Computed properties of Ta2W5 (C2/m)

Ta2W5 was built from Ta2Nb5 (C2/m; itself a constructed crystal) by replacing Nb by W.

VASP relaxed the cell in r2SCAN, with PBE PAW potentials (Ta_pv, W_sv), a 450 eV cutoff, Gaussian smearing of 0.1 eV. A copy was also relaxed with the machine-learned potential SevenNet-0 and mBEEF (VASP).

Computing times, on virtual CPUs of a shared Intel Xeon server
Method | k-points | One run
r2SCAN (VASP) | 9×9×7 | not given
r2SCAN (GPAW) | 9×9×7 | 3.9 min on 8 CPUs
LAK (VASP) | 9×9×7 | not given
mBEEF (VASP) | 9×9×7 | not given
SevenNet-0 | n/a | under 1 s on 1 CPU
One run is the wall time to compute the 7-atom cell from scratch, at fixed geometry with those k-points, plus any analysis of its bands, orbitals and charges, which differs between methods.

mBEEF is a meta-GGA that was fitted to molecules, solids and adsorption together. The density of states is a broadened average over interpolated bands, and can be 20% or more from the value at the Fermi level itself.

The crystal is monoclinic (C2/m). Its primitive cell in POSCAR format:
Ta2W5
1.0
4.8121 -2.2642 0.0085
4.8121 2.2642 0.0085
-0.5553 0 5.2829
W Ta
5 2
Direct
0 0 0
0.1415 0.1415 0.5748
0.8585 0.8585 0.4252
0.2834 0.2834 0.1475
0.7166 0.7166 0.8525
0.4282 0.4282 0.7186
0.5718 0.5718 0.2814

Property | Method and value
Formation energy (eV/atom) | r2SCAN gives −0.091, SevenNet-0 gives −0.227, mBEEF gives −0.098
Volume per atom (Å³) | r2SCAN gives 16.45, SevenNet-0 gives 16.70, mBEEF gives 15.85
Bulk modulus (GPa) | SevenNet-0 gives 294
Density of states at E_F (states/eV per atom) | r2SCAN gives 0.39, mBEEF gives 0.39

It has no band gap in r2SCAN, and the states at the Fermi level are mainly W d and Ta d.

At 0 K, SevenNet-0 finds no imaginary vibration in a supercell of 56 atoms.